Relaxed structures from a DFT study of these cases:
- 1-hexene adsorbed on amorphous Si3N4 with 4.3 NH2 and 4.3 NH per nm²
- the reaction N-H* + BuCHCH2 → N-(BuCHCH2·H)* (BuCHCH2 = 1-hexene) on amorphous Si3N4 with 4.3 NH2 and 4.3 NH per nm²

They can include metastable forms and reference structures, such as a clean host or a free molecule. Learned potentials proposed many of the starting structures, and made any amorphous part.

A slab (C6H40N46Si31), relaxed in r2SCAN+rVV10 with the first 39 atoms held:
123
Lattice="10.7284 0 0 0.5929 10.8538 0 0 0 30" pbc="T T F"
H 2.188 4.547 6
H 5.754 2.33 6.18
H 10.494 4.26 6.169
H 3.997 7.335 6.398
H 6.981 8.052 6.418
H 3.483 2.948 6.589
H 6.258 10.457 6.727
H 5.228 4.858 6.786
Si 1.007 4.578 6.898
H 1.956 8.568 7.009
H 10.335 1.802 7.178
N 3.734 6.919 7.282
Si 5.192 1.868 7.478
N 3.711 2.662 7.536
N 8.811 6.255 7.483
H 2.967 10.382 7.474
N 5.474 0.144 7.553
H 8.732 0.884 7.606
H 11.187 8.916 7.608
N 0.959 6.191 7.706
Si 7.428 7.49 7.714
N 8.138 0.096 7.828
Si 4.791 5.75 7.882
Si 2.231 7.385 7.867
N 10.335 8.554 8.019
N 1.193 3.546 8.276
Si 10.277 6.88 8.401
N 3.258 10.443 8.433
Si 10.619 2.415 8.501
N 6.178 6.616 8.522
Si 6.696 0.455 8.708
N 6.376 2.136 8.84
Si 2.89 3.427 8.774
Si 9.291 9.658 8.783
Si 8.696 4.95 8.914
N 7.897 8.588 8.904
N 9.094 3.269 8.985
N 3.942 4.813 9.137
N 2.371 7.853 9.543
Si 2.255 0.797 9.611
N 0.535 1.142 9.566
Si 3.473 9.262 9.639
Si 7.491 3.033 9.843
N 9.796 5.969 9.789
N 7.276 4.75 9.9
N 3.076 2.262 9.994
N 4.974 8.641 9.989
Si 6.623 8.931 10.009
Si 6.406 6.203 10.219
N 7.102 10.533 10.34
N 9.649 10.519 10.303
Si 3.916 5.084 10.822
N 3.396 10.565 10.81
Si 10.524 0.262 10.899
Si 1.998 7.076 11.112
N 6.939 7.64 11.146
N 4.995 6.275 11.229
N 2.3 5.344 11.277
N 7.771 2.459 11.464
Si 10.053 5.75 11.451
Si 8.433 10.296 11.488
Si 3.643 2.438 11.62
N 4.634 3.779 11.609
Si 4.781 7.949 11.629
N 0.959 9.675 11.615
N 10.527 4.109 11.812
N 0.412 7.045 11.76
N 3.077 8.022 12.139
N 4.721 1.245 12.225
N 10.453 1.35 12.275
Si 9.423 2.781 12.267
N 8.965 8.821 12.314
Si 4.328 10.701 12.274
Si 1.461 4.259 12.391
Si 10.639 8.555 12.417
Si 6.427 1.74 12.53
H 5.037 4.047 12.498
N 8.756 6.043 12.527
N 2.209 2.685 12.573
Si 7.893 7.492 12.564
N 5.221 9.286 12.693
N 7.277 0.285 12.859
Si 2.133 9.358 12.851
H 6.183 9.568 12.851
H 8.497 5.269 13.131
Si 1.245 1.4 13.229
N 2.91 10.835 13.325
H 8.149 10.828 13.776
N 6.215 2.739 13.899
N 8.986 3.25 13.88
N 0.846 8.8 13.876
N 1.589 4.959 13.958
N 6.978 7.419 14.002
H 6.805 3.524 14.122
H 1.266 5.909 14.08
H 6.212 8.024 14.253
H 8.464 2.576 14.427
H 5.328 2.748 14.374
H 9.817 3.494 14.41
H 3.781 7.097 14.618
H 1.308 4.371 14.731
H 0.957 8.164 14.652
N 0.763 1.847 14.831
H 7.418 7.016 14.814
H 10.692 1.328 15.174
H 5.249 5.12 15.268
H 1.513 1.73 15.503
H 3.814 9.373 15.475
H 7.775 5.007 15.685
C 3.782 7.273 15.695
C 3.801 8.523 16.149
H 2.918 5.427 16.249
C 5.052 5.207 16.344
C 3.777 6.04 16.538
H 4.891 4.191 16.722
H 6.373 6.856 16.725
C 7.551 5.041 16.756
C 6.267 5.811 17.036
H 7.467 4.004 17.094
H 3.798 8.732 17.215
H 8.411 5.486 17.261
H 3.661 6.302 17.596
H 6.084 5.841 18.116

A slab (C6H40N46Si31), relaxed in r2SCAN+rVV10 with the first 39 atoms held:
123
Lattice="10.7284 0 0 0.5929 10.8538 0 0 0 30" pbc="T T F"
H 2.188 4.547 6
H 5.754 2.33 6.18
H 10.494 4.26 6.169
H 3.997 7.335 6.398
H 6.981 8.052 6.418
H 3.483 2.948 6.589
H 6.258 10.457 6.727
H 5.228 4.858 6.786
Si 1.007 4.578 6.898
H 1.956 8.568 7.009
H 10.335 1.802 7.178
N 3.734 6.919 7.282
Si 5.192 1.868 7.478
N 3.711 2.662 7.536
N 8.811 6.255 7.483
H 2.967 10.382 7.474
N 5.474 0.144 7.553
H 8.732 0.884 7.606
H 11.187 8.916 7.608
N 0.959 6.191 7.706
Si 7.428 7.49 7.714
N 8.138 0.096 7.828
Si 4.791 5.75 7.882
Si 2.231 7.385 7.867
N 10.335 8.554 8.019
N 1.193 3.546 8.276
Si 10.277 6.88 8.401
N 3.258 10.443 8.433
Si 10.619 2.415 8.501
N 6.178 6.616 8.522
Si 6.696 0.455 8.708
N 6.376 2.136 8.84
Si 2.89 3.427 8.774
Si 9.291 9.658 8.783
Si 8.696 4.95 8.914
N 7.897 8.588 8.904
N 9.094 3.269 8.985
N 3.942 4.813 9.137
N 2.371 7.853 9.543
Si 2.263 0.795 9.616
N 0.541 1.137 9.559
Si 3.486 9.26 9.629
Si 7.497 3.029 9.835
N 9.797 5.967 9.786
N 7.275 4.741 9.895
N 3.075 2.263 10.001
N 4.98 8.624 9.993
Si 6.638 8.919 10.038
Si 6.422 6.2 10.217
N 7.103 10.532 10.345
N 9.648 10.521 10.312
Si 3.917 5.095 10.823
N 3.43 10.56 10.807
Si 10.529 0.264 10.895
Si 1.966 7.069 11.102
N 7.024 7.596 11.109
N 5.01 6.282 11.247
N 2.293 5.344 11.273
Si 10.036 5.744 11.445
N 7.791 2.452 11.45
Si 8.43 10.337 11.507
Si 3.651 2.449 11.627
N 4.63 3.792 11.599
Si 4.709 7.945 11.613
N 0.97 9.681 11.611
N 10.521 4.106 11.797
N 0.385 7.05 11.761
N 3.039 7.996 12.138
N 4.741 1.271 12.248
N 10.481 1.355 12.264
Si 9.435 2.771 12.26
Si 4.379 10.707 12.263
Si 1.449 4.256 12.382
Si 10.644 8.574 12.423
N 8.969 8.861 12.361
Si 6.454 1.773 12.536
H 5.097 4.019 12.472
N 8.733 6.029 12.519
Si 7.923 7.514 12.547
N 2.221 2.699 12.591
N 5.251 9.277 12.595
Si 2.149 9.367 12.842
N 7.383 0.384 12.896
Si 1.265 1.394 13.228
H 8.569 5.318 13.223
N 2.946 10.835 13.316
H 5.862 9.151 13.395
H 7.858 10.67 13.723
N 6.22 2.881 13.812
N 9.021 3.214 13.894
N 0.864 8.812 13.876
N 1.509 4.958 13.956
N 7.061 7.695 14.038
H 6.943 3.506 14.133
H 1.057 5.853 14.083
H 6.313 7.06 14.288
H 8.579 2.469 14.421
H 5.418 2.816 14.413
H 9.866 3.465 14.397
H 3.543 6.734 14.569
H 0.991 8.153 14.631
H 1.293 4.327 14.717
N 0.768 1.793 14.841
H 7.647 7.841 14.849
H 10.674 1.278 15.132
H 3.807 4.31 15.059
H 4.337 8.917 15.298
H 3.794 1.75 15.408
H 1.498 1.599 15.517
C 3.72 6.926 15.628
C 4.154 8.123 16.014
C 4.028 4.466 16.121
H 5.119 4.529 16.222
C 4.044 1.94 16.458
H 5.133 1.901 16.548
H 2.306 5.65 16.543
C 3.395 5.792 16.546
H 2.404 3.281 16.855
C 3.498 3.284 16.926
H 3.638 1.111 17.042
H 4.321 8.352 17.062
H 3.677 6.042 17.574
H 3.731 3.428 17.987

A slab (C6H40N46Si31), relaxed in r2SCAN+rVV10 with the first 39 atoms held:
123
Lattice="10.7284 0 0 0.5929 10.8538 0 0 0 30" pbc="T T F"
H 2.188 4.547 6
H 5.754 2.33 6.18
H 10.494 4.26 6.169
H 3.997 7.335 6.398
H 6.981 8.052 6.418
H 3.483 2.948 6.589
H 6.258 10.457 6.727
H 5.228 4.858 6.786
Si 1.007 4.578 6.898
H 1.956 8.568 7.009
H 10.335 1.802 7.178
N 3.734 6.919 7.282
Si 5.192 1.868 7.478
N 3.711 2.662 7.536
N 8.811 6.255 7.483
H 2.967 10.382 7.474
N 5.474 0.144 7.553
H 8.732 0.884 7.606
H 11.187 8.916 7.608
N 0.959 6.191 7.706
Si 7.428 7.49 7.714
N 8.138 0.096 7.828
Si 4.791 5.75 7.882
Si 2.231 7.385 7.867
N 10.335 8.554 8.019
N 1.193 3.546 8.276
Si 10.277 6.88 8.401
N 3.258 10.443 8.433
Si 10.619 2.415 8.501
N 6.178 6.616 8.522
Si 6.696 0.455 8.708
N 6.376 2.136 8.84
Si 2.89 3.427 8.774
Si 9.291 9.658 8.783
Si 8.696 4.95 8.914
N 7.897 8.588 8.904
N 9.094 3.269 8.985
N 3.942 4.813 9.137
N 2.371 7.853 9.543
Si 2.256 0.794 9.606
N 0.535 1.148 9.562
Si 3.506 9.253 9.659
Si 7.49 3.04 9.838
N 9.803 5.967 9.789
N 7.277 4.753 9.892
N 3.065 2.267 9.998
Si 6.613 8.922 10.039
N 4.981 8.625 10.077
Si 6.405 6.209 10.211
N 7.106 10.535 10.344
N 9.649 10.532 10.302
Si 3.919 5.094 10.803
N 3.399 10.578 10.81
Si 10.522 0.282 10.892
Si 2.01 7.103 11.112
N 4.997 6.271 11.169
N 6.967 7.622 11.178
N 2.312 5.37 11.288
Si 10.067 5.763 11.444
N 7.776 2.485 11.469
Si 8.432 10.319 11.486
Si 3.643 2.459 11.614
N 4.632 3.794 11.596
N 0.959 9.704 11.61
N 10.545 4.133 11.842
N 0.415 7.066 11.763
Si 4.813 7.885 11.831
N 4.729 1.285 12.222
N 3.055 8.057 12.153
N 10.46 1.374 12.27
Si 9.43 2.802 12.267
N 8.985 8.861 12.338
Si 4.344 10.736 12.257
Si 1.482 4.288 12.4
Si 10.655 8.582 12.412
Si 6.431 1.763 12.524
H 5.079 4.031 12.472
N 8.757 6.034 12.508
N 2.222 2.719 12.589
Si 7.948 7.517 12.569
N 5.245 9.373 12.699
Si 2.14 9.399 12.834
N 7.279 0.308 12.861
H 6.194 9.638 12.933
Si 1.254 1.427 13.221
H 8.619 5.314 13.211
N 2.323 0.017 13.317
H 6.346 5.541 13.728
H 4.1 6.265 13.701
N 4.849 6.96 13.73
H 7.618 0.038 13.771
N 6.206 2.782 13.88
N 9.004 3.236 13.903
N 0.851 8.843 13.879
N 1.647 5.025 13.964
H 1.233 5.946 14.047
H 6.883 3.441 14.223
C 6.062 6.401 14.349
C 7.15 7.468 14.268
H 4.509 7.728 14.305
H 8.522 2.506 14.416
H 5.363 2.71 14.425
H 9.86 3.418 14.42
H 0.965 8.165 14.619
H 6.765 8.42 14.643
H 1.366 4.445 14.746
N 0.768 1.875 14.829
H 7.989 7.192 14.916
H 10.748 1.291 15.185
H 1.541 1.795 15.481
H 7.734 4.963 15.659
H 4.933 5.181 15.688
C 5.773 5.881 15.758
C 6.984 5.208 16.423
H 5.424 6.718 16.377
H 6.688 4.249 16.86
H 7.894 7.039 17.11
H 9.642 5.229 17.26
C 7.651 6.048 17.509
C 8.909 5.39 18.056
H 6.934 6.217 18.319
H 8.682 4.415 18.494
H 9.383 5.999 18.827

A slab (C6H40N46Si31), relaxed in r2SCAN+rVV10 with the first 39 atoms held:
123
Lattice="10.7284 0 0 0.5929 10.8538 0 0 0 30" pbc="T T F"
H 2.188 4.547 6
H 5.754 2.33 6.18
H 10.494 4.26 6.169
H 3.997 7.335 6.398
H 6.981 8.052 6.418
H 3.483 2.948 6.589
H 6.258 10.457 6.727
H 5.228 4.858 6.786
Si 1.007 4.578 6.898
H 1.956 8.568 7.009
H 10.335 1.802 7.178
N 3.734 6.919 7.282
Si 5.192 1.868 7.478
N 3.711 2.662 7.536
N 8.811 6.255 7.483
H 2.967 10.382 7.474
N 5.474 0.144 7.553
H 8.732 0.884 7.606
H 11.187 8.916 7.608
N 0.959 6.191 7.706
Si 7.428 7.49 7.714
N 8.138 0.096 7.828
Si 4.791 5.75 7.882
Si 2.231 7.385 7.867
N 10.335 8.554 8.019
N 1.193 3.546 8.276
Si 10.277 6.88 8.401
N 3.258 10.443 8.433
Si 10.619 2.415 8.501
N 6.178 6.616 8.522
Si 6.696 0.455 8.708
N 6.376 2.136 8.84
Si 2.89 3.427 8.774
Si 9.291 9.658 8.783
Si 8.696 4.95 8.914
N 7.897 8.588 8.904
N 9.094 3.269 8.985
N 3.942 4.813 9.137
N 2.371 7.853 9.543
Si 2.266 0.796 9.617
N 0.545 1.139 9.555
Si 3.484 9.261 9.631
Si 7.498 3.028 9.84
N 9.792 5.97 9.781
N 7.277 4.742 9.899
N 3.08 2.263 10.001
N 4.98 8.626 9.994
Si 6.637 8.922 10.037
Si 6.422 6.2 10.216
N 7.104 10.533 10.344
N 9.651 10.532 10.308
Si 3.924 5.085 10.827
N 3.429 10.56 10.812
Si 10.534 0.274 10.895
Si 1.971 7.058 11.099
N 7.015 7.599 11.112
N 5.01 6.278 11.245
N 2.304 5.334 11.295
Si 10.029 5.747 11.435
N 7.792 2.454 11.459
Si 8.434 10.34 11.502
Si 3.653 2.447 11.63
N 4.645 3.784 11.6
Si 4.716 7.942 11.611
N 0.968 9.681 11.599
N 0.384 7.046 11.744
N 10.507 4.113 11.782
N 3.04 7.99 12.131
N 4.74 1.267 12.256
N 10.501 1.361 12.263
Si 9.445 2.76 12.271
N 8.973 8.86 12.344
Si 4.375 10.704 12.275
Si 1.422 4.237 12.376
Si 10.645 8.57 12.402
Si 6.459 1.765 12.547
H 5.133 3.999 12.466
N 8.74 6.04 12.523
Si 7.925 7.524 12.544
N 2.22 2.706 12.587
N 5.244 9.271 12.605
Si 2.143 9.361 12.824
N 7.388 0.375 12.894
H 8.503 5.31 13.183
Si 1.277 1.39 13.269
N 2.937 10.818 13.326
H 5.843 9.14 13.414
H 7.907 10.676 13.735
N 6.231 2.879 13.826
N 9.086 3.192 13.92
N 0.866 8.781 13.856
N 1.248 4.842 14.001
N 7.079 7.697 14.047
H 0.819 5.759 14.054
H 7.053 3.328 14.212
H 9.852 3.745 14.296
H 6.399 6.989 14.308
H 3.659 7.193 14.425
H 8.962 2.39 14.529
H 5.516 2.677 14.508
H 2.092 4.86 14.562
H 4.337 4.879 14.553
H 0.983 8.078 14.571
H 7.699 7.849 14.833
N 0.851 1.644 14.913
H 0.734 2.599 15.221
C 4.124 6.825 15.341
C 4.481 5.544 15.398
H 1.446 1.142 15.556
H 2.857 9.263 15.782
H 5.164 8.496 16.101
H 4.951 5.122 16.283
H 1.64 7.162 16.426
C 4.344 7.837 16.418
H 11.161 9.39 16.543
C 3.115 8.708 16.691
C 1.901 7.925 17.171
H 4.674 7.339 17.336
C 0.702 8.825 17.439
H 3.376 9.463 17.442
H 10.558 8.25 17.757
H 2.164 7.365 18.076
H 0.929 9.546 18.229

A slab (C6H40N46Si31), relaxed in r2SCAN+rVV10 with the first 39 atoms held:
123
Lattice="10.7284 0 0 0.5929 10.8538 0 0 0 30" pbc="T T F"
H 2.188 4.547 6
H 5.754 2.33 6.18
H 10.494 4.26 6.169
H 3.997 7.335 6.398
H 6.981 8.052 6.418
H 3.483 2.948 6.589
H 6.258 10.457 6.727
H 5.228 4.858 6.786
Si 1.007 4.578 6.898
H 1.956 8.568 7.009
H 10.335 1.802 7.178
N 3.734 6.919 7.282
Si 5.192 1.868 7.478
N 3.711 2.662 7.536
N 8.811 6.255 7.483
H 2.967 10.382 7.474
N 5.474 0.144 7.553
H 8.732 0.884 7.606
H 11.187 8.916 7.608
N 0.959 6.191 7.706
Si 7.428 7.49 7.714
N 8.138 0.096 7.828
Si 4.791 5.75 7.882
Si 2.231 7.385 7.867
N 10.335 8.554 8.019
N 1.193 3.546 8.276
Si 10.277 6.88 8.401
N 3.258 10.443 8.433
Si 10.619 2.415 8.501
N 6.178 6.616 8.522
Si 6.696 0.455 8.708
N 6.376 2.136 8.84
Si 2.89 3.427 8.774
Si 9.291 9.658 8.783
Si 8.696 4.95 8.914
N 7.897 8.588 8.904
N 9.094 3.269 8.985
N 3.942 4.813 9.137
N 2.371 7.853 9.543
Si 2.232 0.798 9.612
N 0.518 1.118 9.603
Si 3.463 9.268 9.638
Si 7.499 3.029 9.833
N 9.803 5.983 9.799
N 7.275 4.74 9.888
N 3.065 2.261 9.995
N 4.982 8.677 9.956
Si 6.634 8.936 10.01
Si 6.398 6.183 10.2
N 7.132 10.541 10.323
N 9.721 10.435 10.354
Si 3.888 5.109 10.816
N 3.348 10.56 10.821
Si 10.558 0.212 11.025
Si 1.956 7.105 11.121
N 6.929 7.602 11.095
N 4.988 6.282 11.213
N 2.27 5.374 11.272
N 7.803 2.461 11.448
Si 10.036 5.776 11.465
Si 8.427 10.319 11.494
Si 3.655 2.469 11.609
N 4.628 3.814 11.581
Si 4.769 7.958 11.56
N 10.521 4.143 11.833
N 0.386 7.081 11.853
N 3.093 8.036 12.037
N 0.879 9.694 12.096
N 4.757 1.283 12.185
Si 4.374 10.738 12.242
N 10.507 1.401 12.296
Si 9.444 2.797 12.269
N 8.842 8.831 12.297
Si 1.455 4.292 12.404
Si 6.462 1.775 12.52
H 5.074 4.042 12.463
N 8.695 6.041 12.497
Si 7.826 7.494 12.528
N 2.245 2.744 12.593
Si 10.49 8.505 12.644
N 5.263 9.313 12.562
N 7.406 0.395 12.884
Si 2.315 9.306 12.992
Si 1.303 1.437 13.242
H 8.511 5.312 13.178
N 2.398 0.045 13.329
H 5.703 9.146 13.46
H 7.791 10.649 13.672
N 6.183 2.855 13.818
N 8.995 3.227 13.899
N 1.528 5 13.984
N 6.908 7.547 14.003
H 0.924 5.795 14.146
H 6.226 6.811 14.143
H 6.897 3.455 14.197
H 2.465 7.42 14.24
H 8.57 2.466 14.418
H 5.358 2.757 14.386
H 9.827 3.506 14.408
N 2.102 8.349 14.404
C 10.39 8.501 14.544
H 1.417 4.327 14.733
H 9.931 9.48 14.748
N 0.812 1.885 14.843
H 7.466 7.625 14.843
H 9.647 7.763 14.868
H 10.681 1.466 15.168
C 0.972 8.342 15.326
H 1.524 1.745 15.55
H 0.976 7.363 15.822
H 2.979 0.177 15.937
H 1.372 10.348 15.889
C 1.172 9.404 16.407
H 3.071 8.492 16.807
H 4.87 10.262 16.819
C 3.413 0.069 16.934
H 10.972 9.542 16.974
H 3.783 1.043 17.265
C 2.326 9.079 17.356
C 3.01 10.323 17.924
H 1.655 0.211 18.191
H 1.955 8.443 18.166
H 3.531 10.077 18.854

A slab (C6H40N46Si31), relaxed in r2SCAN+rVV10 with the first 39 atoms held:
123
Lattice="10.7284 0 0 0.5929 10.8538 0 0 0 30" pbc="T T F"
H 2.188 4.547 6
H 5.754 2.33 6.18
H 10.494 4.26 6.169
H 3.997 7.335 6.398
H 6.981 8.052 6.418
H 3.483 2.948 6.589
H 6.258 10.457 6.727
H 5.228 4.858 6.786
Si 1.007 4.578 6.898
H 1.956 8.568 7.009
H 10.335 1.802 7.178
N 3.734 6.919 7.282
Si 5.192 1.868 7.478
N 3.711 2.662 7.536
N 8.811 6.255 7.483
H 2.967 10.382 7.474
N 5.474 0.144 7.553
H 8.732 0.884 7.606
H 11.187 8.916 7.608
N 0.959 6.191 7.706
Si 7.428 7.49 7.714
N 8.138 0.096 7.828
Si 4.791 5.75 7.882
Si 2.231 7.385 7.867
N 10.335 8.554 8.019
N 1.193 3.546 8.276
Si 10.277 6.88 8.401
N 3.258 10.443 8.433
Si 10.619 2.415 8.501
N 6.178 6.616 8.522
Si 6.696 0.455 8.708
N 6.376 2.136 8.84
Si 2.89 3.427 8.774
Si 9.291 9.658 8.783
Si 8.696 4.95 8.914
N 7.897 8.588 8.904
N 9.094 3.269 8.985
N 3.942 4.813 9.137
N 2.371 7.853 9.543
Si 2.262 0.795 9.615
N 0.54 1.139 9.562
Si 3.486 9.259 9.626
Si 7.495 3.029 9.839
N 9.802 5.962 9.788
N 7.274 4.741 9.892
N 3.078 2.261 9.998
N 4.979 8.621 9.992
Si 6.637 8.918 10.037
Si 6.423 6.199 10.216
N 7.1 10.532 10.344
N 9.643 10.527 10.313
Si 3.916 5.096 10.823
N 3.429 10.557 10.803
Si 10.524 0.271 10.896
Si 1.965 7.068 11.1
N 7.029 7.593 11.103
N 5.012 6.281 11.248
N 2.291 5.346 11.267
Si 10.039 5.742 11.45
N 7.784 2.461 11.461
Si 8.424 10.343 11.508
Si 3.65 2.449 11.624
N 4.631 3.793 11.599
Si 4.706 7.943 11.611
N 0.966 9.682 11.602
N 10.528 4.112 11.829
N 11.111 7.054 11.76
N 3.037 7.994 12.14
N 4.738 1.27 12.245
N 10.478 1.354 12.272
Si 9.432 2.774 12.277
Si 4.378 10.706 12.256
Si 1.465 4.262 12.397
Si 10.638 8.579 12.414
N 8.963 8.866 12.362
Si 6.446 1.777 12.547
H 5.076 4.029 12.48
N 8.726 6.024 12.511
Si 7.926 7.513 12.54
N 2.221 2.696 12.583
N 5.257 9.279 12.584
Si 2.145 9.367 12.83
N 7.378 0.388 12.897
Si 1.266 1.4 13.23
H 8.587 5.329 13.236
N 2.94 10.832 13.305
H 5.851 9.144 13.395
H 7.864 10.68 13.729
N 6.188 2.854 13.849
N 9.003 3.201 13.91
N 0.858 8.819 13.871
N 1.598 4.978 13.955
N 7.06 7.678 14.034
H 1.27 5.926 14.074
H 6.897 3.476 14.203
H 6.392 6.962 14.29
H 8.557 2.445 14.419
H 5.352 2.795 14.406
H 9.85 3.428 14.423
H 0.959 8.145 14.615
N 0.794 1.83 14.838
H 1.365 4.399 14.75
H 4.303 6.235 14.764
H 7.643 7.881 14.836
H 4.396 8.798 15.058
H 10.746 1.284 15.193
H 3.948 0.494 15.341
H 1.557 1.752 15.504
C 4.282 6.183 15.857
H 2.53 7.417 16.027
H 3.787 5.245 16.112
C 4.25 8.703 16.14
H 2.525 9.971 16.121
H 5.309 6.138 16.234
C 3.636 0.35 16.374
C 3.547 7.385 16.437
H 5.253 8.687 16.584
C 3.491 9.933 16.643
H 4.456 2.19 17.007
C 3.916 1.288 17.275
H 3.434 7.268 17.52
H 3.281 9.842 17.714
H 3.616 1.186 18.313

A slab (C6H40N46Si31), relaxed in r2SCAN+rVV10 with the first 39 atoms held:
123
Lattice="10.7284 0 0 0.5929 10.8538 0 0 0 30" pbc="T T F"
H 2.188 4.547 6
H 5.754 2.33 6.18
H 10.494 4.26 6.169
H 3.997 7.335 6.398
H 6.981 8.052 6.418
H 3.483 2.948 6.589
H 6.258 10.457 6.727
H 5.228 4.858 6.786
Si 1.007 4.578 6.898
H 1.956 8.568 7.009
H 10.335 1.802 7.178
N 3.734 6.919 7.282
Si 5.192 1.868 7.478
N 3.711 2.662 7.536
N 8.811 6.255 7.483
H 2.967 10.382 7.474
N 5.474 0.144 7.553
H 8.732 0.884 7.606
H 11.187 8.916 7.608
N 0.959 6.191 7.706
Si 7.428 7.49 7.714
N 8.138 0.096 7.828
Si 4.791 5.75 7.882
Si 2.231 7.385 7.867
N 10.335 8.554 8.019
N 1.193 3.546 8.276
Si 10.277 6.88 8.401
N 3.258 10.443 8.433
Si 10.619 2.415 8.501
N 6.178 6.616 8.522
Si 6.696 0.455 8.708
N 6.376 2.136 8.84
Si 2.89 3.427 8.774
Si 9.291 9.658 8.783
Si 8.696 4.95 8.914
N 7.897 8.588 8.904
N 9.094 3.269 8.985
N 3.942 4.813 9.137
N 2.371 7.853 9.543
Si 2.261 0.795 9.615
N 0.539 1.137 9.562
Si 3.486 9.26 9.628
Si 7.495 3.031 9.836
N 9.803 5.961 9.785
N 7.274 4.742 9.889
N 3.076 2.262 9.998
N 4.98 8.623 9.991
Si 6.638 8.918 10.041
Si 6.427 6.202 10.218
N 7.103 10.532 10.345
N 9.646 10.516 10.314
Si 3.917 5.098 10.821
N 3.426 10.559 10.806
Si 10.525 0.267 10.897
Si 1.963 7.068 11.102
N 7.031 7.596 11.112
N 5.013 6.281 11.247
N 2.291 5.345 11.266
Si 10.034 5.743 11.447
N 7.784 2.465 11.457
Si 8.427 10.333 11.508
Si 3.652 2.449 11.623
N 4.633 3.793 11.598
Si 4.705 7.941 11.609
N 0.965 9.683 11.614
N 10.527 4.114 11.826
N 11.109 7.052 11.764
N 3.037 7.994 12.138
N 4.741 1.27 12.24
N 10.477 1.356 12.268
Si 9.431 2.776 12.27
Si 4.375 10.708 12.259
Si 1.464 4.264 12.396
Si 10.64 8.574 12.426
N 8.963 8.863 12.377
Si 6.449 1.775 12.541
H 5.074 4.036 12.477
N 8.711 6.018 12.496
N 2.223 2.697 12.585
Si 7.92 7.513 12.564
N 5.254 9.279 12.576
Si 2.148 9.366 12.838
N 7.386 0.389 12.89
Si 1.267 1.398 13.224
H 8.579 5.318 13.218
N 2.944 10.833 13.315
H 5.811 9.135 13.405
H 7.919 10.706 13.741
N 6.199 2.83 13.863
N 9.002 3.21 13.901
N 0.865 8.81 13.88
N 1.595 4.973 13.96
H 1.203 5.896 14.088
N 7.077 7.633 14.066
H 6.885 3.493 14.186
H 6.338 6.965 14.252
H 8.548 2.465 14.419
H 5.335 2.816 14.377
H 9.853 3.435 14.408
H 0.983 8.127 14.614
H 1.369 4.374 14.741
N 0.777 1.82 14.832
H 8.466 8.825 15.028
H 6.319 10.104 15.082
H 10.725 1.265 15.166
H 8.935 5.777 15.294
C 7.543 8.294 15.291
H 1.531 1.716 15.501
C 6.518 9.31 15.806
H 9.953 7.048 15.949
H 5.566 8.815 16.019
C 9.086 6.412 16.172
H 10.559 3.988 16.407
C 7.872 7.298 16.408
H 6.984 6.675 16.587
H 6.867 9.784 16.725
H 0.797 5.332 17.017
C 10.657 4.702 17.228
H 8.031 7.866 17.332
C 9.398 5.543 17.387
H 8.541 4.89 17.588
H 10.873 4.132 18.133
H 9.5 6.188 18.267

A slab (C6H40N46Si31), relaxed in r2SCAN+rVV10 with the first 39 atoms held:
123
Lattice="10.7284 0 0 0.5929 10.8538 0 0 0 30" pbc="T T F"
H 2.188 4.547 6
H 5.754 2.33 6.18
H 10.494 4.26 6.169
H 3.997 7.335 6.398
H 6.981 8.052 6.418
H 3.483 2.948 6.589
H 6.258 10.457 6.727
H 5.228 4.858 6.786
Si 1.007 4.578 6.898
H 1.956 8.568 7.009
H 10.335 1.802 7.178
N 3.734 6.919 7.282
Si 5.192 1.868 7.478
N 3.711 2.662 7.536
N 8.811 6.255 7.483
H 2.967 10.382 7.474
N 5.474 0.144 7.553
H 8.732 0.884 7.606
H 11.187 8.916 7.608
N 0.959 6.191 7.706
Si 7.428 7.49 7.714
N 8.138 0.096 7.828
Si 4.791 5.75 7.882
Si 2.231 7.385 7.867
N 10.335 8.554 8.019
N 1.193 3.546 8.276
Si 10.277 6.88 8.401
N 3.258 10.443 8.433
Si 10.619 2.415 8.501
N 6.178 6.616 8.522
Si 6.696 0.455 8.708
N 6.376 2.136 8.84
Si 2.89 3.427 8.774
Si 9.291 9.658 8.783
Si 8.696 4.95 8.914
N 7.897 8.588 8.904
N 9.094 3.269 8.985
N 3.942 4.813 9.137
N 2.371 7.853 9.543
Si 2.264 0.796 9.616
N 0.543 1.138 9.557
Si 3.484 9.261 9.629
Si 7.497 3.028 9.841
N 9.793 5.971 9.783
N 7.277 4.742 9.899
N 3.081 2.261 9.998
N 4.98 8.625 9.989
Si 6.636 8.922 10.036
Si 6.422 6.2 10.216
N 7.105 10.533 10.344
N 9.651 10.526 10.311
Si 3.924 5.086 10.827
N 3.426 10.559 10.81
Si 10.533 0.271 10.897
Si 1.97 7.06 11.101
N 7.014 7.6 11.112
N 5.01 6.279 11.246
N 2.303 5.336 11.293
Si 10.029 5.748 11.438
N 7.79 2.456 11.46
Si 8.433 10.335 11.505
Si 3.654 2.448 11.627
N 4.645 3.785 11.601
Si 4.717 7.944 11.607
N 0.966 9.68 11.609
N 10.507 4.114 11.784
N 0.385 7.045 11.75
N 3.043 7.991 12.134
N 4.739 1.268 12.253
N 10.498 1.36 12.263
Si 9.444 2.761 12.272
Si 4.374 10.706 12.267
Si 1.423 4.237 12.374
Si 10.645 8.568 12.414
N 8.971 8.856 12.353
Si 6.458 1.765 12.546
H 5.115 4.001 12.477
N 8.738 6.038 12.524
Si 7.92 7.52 12.547
N 2.218 2.704 12.578
N 5.249 9.277 12.593
Si 2.144 9.36 12.831
N 7.385 0.373 12.893
H 8.498 5.307 13.181
Si 1.276 1.393 13.265
N 2.936 10.822 13.322
H 5.859 9.15 13.393
H 7.913 10.683 13.741
N 6.228 2.874 13.834
N 9.085 3.19 13.921
N 0.872 8.78 13.867
N 1.269 4.831 14.003
N 7.059 7.69 14.04
H 0.863 5.758 14.07
H 7.06 3.308 14.217
H 9.848 3.747 14.297
H 6.355 7.007 14.297
H 3.603 6.925 14.411
H 8.971 2.385 14.529
H 5.546 2.623 14.536
H 2.119 4.82 14.555
H 0.988 8.081 14.586
H 7.66 7.845 14.84
N 0.853 1.666 14.907
H 4.711 4.819 14.857
H 4.24 9.283 15.068
H 0.757 2.63 15.197
C 3.915 6.687 15.43
H 3.933 0.872 15.495
H 1.456 1.175 15.551
C 4.522 5.525 15.659
C 4.391 9.041 16.124
H 5.468 8.872 16.246
C 3.641 7.746 16.448
H 2.565 7.97 16.454
C 4.107 0.651 16.552
H 5.184 0.531 16.698
H 4.855 5.246 16.655
H 2.875 10.38 16.821
C 3.954 10.238 16.955
H 3.787 1.516 17.137
H 3.898 7.39 17.45
H 4.106 10.033 18.021
